Relaxed structures: ZrS2 on SiH

In the stack, the two sheets are strained by up to about 3% to share a cell.

The stack (H24S26Si24Zr13), relaxed in r2SCAN+rVV10:
87
Lattice="13.3109 0 0 -6.6555 11.5276 0 0 0 23.2497" pbc="T T F"
H 0 0 6.998
H 6.656 -0.001 6.997
H 3.327 1.921 6.997
H 9.984 1.921 6.997
H 0 3.843 6.997
H 6.655 3.843 6.997
H -3.328 5.764 6.997
H 3.327 5.764 6.997
H 0 7.685 6.997
H 6.655 7.685 6.997
H -3.328 9.606 6.997
H 3.328 9.606 6.997
Si 0 0 8.489
Si 6.656 0 8.488
Si 3.328 1.921 8.489
Si 9.984 1.922 8.488
Si 0 3.843 8.489
Si 6.655 3.842 8.488
Si -3.328 5.764 8.489
Si 3.327 5.764 8.489
Si 0 7.685 8.489
Si 6.655 7.685 8.489
Si -3.328 9.606 8.489
Si 3.328 9.606 8.489
Si 2.219 -0.001 9.222
Si 8.875 0 9.218
Si -1.109 1.923 9.221
Si 5.546 1.92 9.216
Si 2.218 3.842 9.221
Si 8.874 3.843 9.216
Si -1.109 5.765 9.221
Si 5.545 5.763 9.218
Si -4.438 7.686 9.221
Si 2.218 7.685 9.222
Si -1.108 9.605 9.221
Si 5.546 9.606 9.222
H 8.877 0.001 10.709
H -1.108 1.923 10.712
H 5.547 1.918 10.707
H 2.218 3.841 10.713
H 8.873 3.845 10.706
H -1.11 5.766 10.713
H 5.543 5.763 10.71
H 2.219 7.685 10.714
H 8.872 7.686 10.713
H -1.108 9.605 10.713
H 5.546 9.607 10.714
H -4.437 11.526 10.715
S 11.573 0.759 13.371
S 1.845 1.65 13.369
S 5.429 2.538 13.38
S 9.013 3.417 13.381
S -0.712 4.307 13.371
S 2.871 5.198 13.37
S 6.457 6.082 13.375
S -3.272 6.965 13.371
S 0.308 7.855 13.368
S 3.893 8.743 13.369
S 7.479 9.628 13.366
S -2.25 10.515 13.37
S 1.33 11.402 13.376
Zr 0.309 0.169 14.806
Zr 3.893 1.056 14.808
Zr 7.477 1.943 14.81
Zr 11.062 2.831 14.809
Zr 1.334 3.717 14.808
Zr 4.918 4.604 14.809
Zr 8.502 5.49 14.81
Zr -1.226 6.377 14.809
Zr 2.358 7.265 14.808
Zr 5.941 8.151 14.808
Zr -3.786 9.037 14.807
Zr -0.202 9.924 14.809
Zr 3.382 10.811 14.809
S 5.941 0.466 16.244
S 9.525 1.351 16.244
S -0.202 2.238 16.243
S 3.381 3.126 16.244
S 6.965 4.013 16.245
S -2.761 4.9 16.244
S 0.821 5.786 16.243
S 4.405 6.674 16.245
S 7.99 7.562 16.242
S -1.738 8.447 16.244
S 1.846 9.332 16.244
S 5.43 10.22 16.244
S -4.297 11.107 16.243
